Relaxed point defects in SnIn4S6Se2 (Cm)

Each is one defect in a periodic cell, named by the atoms that it adds and removes. Nearby atoms may have rearranged, and its site needn't be the most stable one. Unless it was free, the lattice is the bulk crystal's, which may come from another functional.

One interstitial Ag atom (AgIn16S24Se8Sn4), relaxed in r2SCAN+rVV10 with the lattice free:
53
Lattice="-4.4507 7.6241 6.2482 4.4501 7.6245 -6.2487 -8.8157 22.8733 -6.2443" pbc="T T T"
S -5.391 28.749 -10.793
In -0.112 19.091 -9.2
In -3.262 24.88 -9.084
S -4.439 22.858 -7.903
Se -7.748 32.386 -7.687
Se -1.017 17.101 -7.612
Se -7.693 24.913 -7.62
S -4.331 26.714 -7.604
Se -7.693 28.516 -7.621
Sn -2.114 19.09 -6.253
In 2.182 11.466 -5.393
In -4.425 22.884 -5.399
S -0.171 11.466 -4.49
S -3.262 13.232 -4.534
S -0.038 15.304 -4.5
S -3.253 17.354 -4.533
S -3.253 20.826 -4.533
S -6.798 22.861 -4.529
S -9.878 24.675 -4.503
S -6.605 26.715 -4.494
S -9.878 28.756 -4.503
S -6.799 30.568 -4.53
S -9.841 32.305 -4.546
S -6.658 19.091 -4.279
In 2.045 7.562 -3.033
In -1.123 9.394 -3.006
In -1.123 13.538 -3.007
In -1.063 17.057 -2.961
In -7.588 24.888 -3.017
In -7.589 28.541 -3.017
In -4.527 19.091 -2.873
In -7.713 20.925 -2.834
S -2.213 11.466 -1.676
S -8.89 22.947 -1.655
S -2.212 19.09 -1.645
S -8.638 26.714 -1.487
S -2.17 7.632 -1.412
Se -5.468 13.454 -1.363
S -2.171 15.299 -1.413
Se -12.199 28.669 -1.44
Se -5.493 17.099 -1.32
Se -5.493 21.081 -1.32
Ag -10.813 26.716 -0.427
Sn -0.059 7.577 -0.021
Sn -0.059 15.354 -0.02
Sn -6.631 19.09 -0.007
In -2.248 11.466 0.82
In -8.875 22.92 0.85
S -4.595 11.465 1.748
S -4.488 15.253 1.749
S -7.712 17.324 1.714
In -2.405 7.747 3.214
In -5.513 13.499 3.287
